Relaxed surfaces of C2PB (I-42d)

Miller indices refer to the conventional cell with roughly a = 4.0 Å, c = 7.9 Å. A slab's termination, or an adsorbate's site, needn't be the most stable one. Unless it was free, the lattice is the bulk crystal's, which may come from another functional.

A (112) slab (10 B, 20 C and 10 P atoms), relaxed in r2SCAN with the first 14 atoms held:
40
Lattice="4.9173 0 0 0 5.6634 0 0 0 23.5252" pbc="T T F"
B 3.287 0 9.76
B 0.828 1.416 9.76
P 3.287 2.832 9.76
P 0.828 4.248 9.76
C 0.867 1.472 11.45
C 3.26 2.888 11.543
C 0.802 4.191 11.543
C 3.326 5.607 11.45
P 1.656 0 12.075
P 4.115 1.416 12.075
B 1.656 2.832 12.075
B 4.115 4.248 12.075
C 1.695 2.775 13.765
C 4.154 4.304 13.765
C 3.511 1.496 6.822
C 1.053 5.583 6.822
B 4.13 2.828 7.113
B 1.671 4.251 7.113
P 4.344 0.045 7.428
P 1.885 1.371 7.428
C 0.756 2.893 7.495
C 3.215 4.187 7.495
C 0.164 2.767 9.124
C 2.623 4.312 9.124
C 4.809 0.082 9.235
C 2.35 1.334 9.235
C 1.619 0.069 13.867
C 4.077 1.347 13.867
B 2.479 1.421 14.41
P 0.022 2.811 14.38
P 2.48 4.269 14.38
B 0.021 5.658 14.41
C 2.505 1.468 16.128
C 0.046 5.611 16.128
C 4.857 2.897 16.186
C 2.398 4.182 16.186
B 3.242 2.823 16.346
B 0.783 4.256 16.346
P 0.846 1.421 16.948
P 3.304 5.658 16.948

A (100) slab (24 B, 48 C and 24 P atoms), relaxed in r2SCAN:
96
Lattice="8.0093 0 0 0 8.0403 0 0 0 25.6539" pbc="T T F"
C 5.546 3.579 7.107
C 6.543 4.53 7.146
C 3.468 5.52 7.146
C 4.466 6.471 7.107
P 7.875 0.154 7.64
P 2.137 1.856 7.64
P 3.818 0.05 7.811
P 6.193 1.96 7.811
B 4.129 4.098 7.817
B 5.883 5.952 7.817
B 7.796 4.129 7.97
B 2.215 5.921 7.97
C 1.001 5.025 8.608
C 3.153 3 8.703
C 6.858 7.05 8.703
C 5.006 1.005 8.833
C 1.001 1.005 8.855
C 7.196 2.965 8.934
C 5.006 5.025 8.907
C 2.815 7.085 8.934
P 2.036 3.969 9.746
P 7.975 6.082 9.746
B 4.026 2.015 9.776
B 5.985 8.036 9.776
B 1.932 0.012 9.858
B 0.071 1.998 9.858
P 6.03 3.995 9.903
P 3.981 6.055 9.903
C 3 1.02 10.733
C 7.011 0.99 10.733
C 0.962 3.021 10.823
C 4.93 2.987 10.839
C 1.041 7.029 10.823
C 5.082 7.064 10.839
C 2.971 5.008 10.902
C 7.04 5.042 10.902
P 3.995 0.019 11.835
P 2.023 2.018 11.822
P 6.017 1.991 11.835
B 0.033 4.037 11.825
B 3.999 4.005 11.822
B 1.97 6.013 11.825
B 6.013 6.046 11.822
P 7.988 8.033 11.822
C 5.006 5.025 12.725
C 3.096 3.015 12.827
C 7.105 3.015 12.827
C 1.001 5.025 12.767
C 2.906 7.035 12.827
C 6.916 7.035 12.827
C 1.001 1.005 12.887
C 5.006 1.005 12.929
B 1.97 0.017 13.829
B 0.033 1.993 13.829
B 3.999 2.026 13.832
P 2.023 4.013 13.832
P 6.017 4.039 13.819
P 3.995 6.012 13.819
P 7.988 6.038 13.832
B 6.013 8.025 13.832
C 2.971 1.022 14.752
C 7.04 0.988 14.752
C 0.962 3.009 14.831
C 4.93 3.044 14.815
C 1.041 7.042 14.831
C 5.082 7.007 14.815
C 3 5.01 14.921
C 7.011 5.041 14.921
P 6.03 2.035 15.751
B 0.071 4.032 15.796
B 1.932 6.019 15.796
P 3.981 8.015 15.751
P 2.036 2.061 15.908
B 4.026 4.016 15.878
B 5.985 6.035 15.878
P 7.975 7.989 15.908
C 5.006 1.005 16.747
C 7.196 3.065 16.72
C 2.815 6.985 16.72
C 1.001 5.025 16.799
C 5.006 5.025 16.821
C 1.001 1.005 17.046
C 3.153 3.03 16.95
C 6.858 7.02 16.95
B 2.215 0.109 17.684
B 7.796 1.901 17.684
B 5.883 0.078 17.837
B 4.129 1.932 17.837
P 6.193 4.07 17.843
P 3.818 5.98 17.843
P 2.137 4.174 18.013
P 7.875 5.876 18.013
C 3.468 0.51 18.508
C 6.543 1.5 18.508
C 5.546 2.451 18.547
C 4.466 7.599 18.547

A (001) slab (6 B, 12 C and 6 P atoms), relaxed in r2SCAN with the first 8 atoms held:
24
Lattice="4.0046 0 0 0 4.0046 0 0 0 24.6954" pbc="T T F"
C 3.003 0.921 10.84
C 1.001 3.083 10.84
B 0 0 11.845
P 2.002 2.002 11.845
C 0.921 1.001 12.85
C 3.083 3.003 12.85
P 2.002 0 13.855
B 0 2.002 13.855
C 3.458 1.576 7.039
C 0.547 2.429 7.039
P 0 0 7.755
B 2.002 2.002 7.769
C 1.158 0.918 8.831
C 2.847 3.087 8.831
P 0 2.002 9.804
B 2.002 0 9.87
C 0.992 2.914 14.839
C 3.008 1.082 14.878
B 1.979 2.055 15.857
P 0.033 3.983 15.879
C 1.034 1.029 16.902
C 2.891 3.026 16.871
B 2.327 0.387 17.459
P 3.722 1.783 18.04

A (114) slab (14 B, 28 C and 14 P atoms), relaxed in r2SCAN with the first 24 atoms held:
56
Lattice="5.6634 0 0 2.8317 6.9452 0 0 0 24.3596" pbc="T T F"
P 1.416 0.027 10.131
B 4.248 0.027 10.131
C 1.359 1.809 10.098
C 4.304 1.717 10.164
C 2.888 4.127 10.918
P 2.832 2.345 10.95
B 5.663 2.345 10.95
C 5.607 4.035 10.983
C 7.023 6.445 11.737
B 4.248 4.663 11.77
P 7.079 4.663 11.77
C 4.304 6.353 11.803
B 2.832 0.036 12.59
P 5.663 0.036 12.59
C 2.775 1.726 12.622
C 5.72 1.818 12.557
B 1.416 2.354 13.409
P 4.248 2.354 13.409
C 7.136 4.044 13.442
C 4.191 4.136 13.376
B 2.832 4.672 14.229
P 5.663 4.672 14.229
C 5.72 6.454 14.196
C 2.775 6.362 14.261
P 7.534 4.654 6.841
C 4.327 6.265 6.948
C 7.07 6.306 7.064
B 3.846 4.897 7.182
P 0.085 0.137 7.501
B 5.663 6.944 7.502
C 5.762 1.823 7.667
C 2.784 1.535 7.907
B 1.445 2.31 8.434
P 4.302 2.285 8.433
C 7.186 3.965 8.527
C 4.197 4.075 8.469
P 5.699 4.619 9.258
B 2.829 4.672 9.34
C 5.74 6.429 9.326
C 2.756 6.339 9.355
C 1.385 1.837 14.924
P 1.407 0.037 15.031
B 4.245 0.068 15.071
C 4.321 1.749 15.14
P 2.801 2.385 15.889
B 5.733 2.376 15.874
C 5.624 4.037 15.925
C 2.851 4.148 15.893
B 4.243 4.688 16.346
C 4.288 6.193 16.745
C 7.002 6.551 16.685
P 7.048 4.703 16.949
B 2.733 0.098 17.168
C 0.738 1.598 17.173
C 2.156 1.528 17.313
P 5.678 0.038 17.694
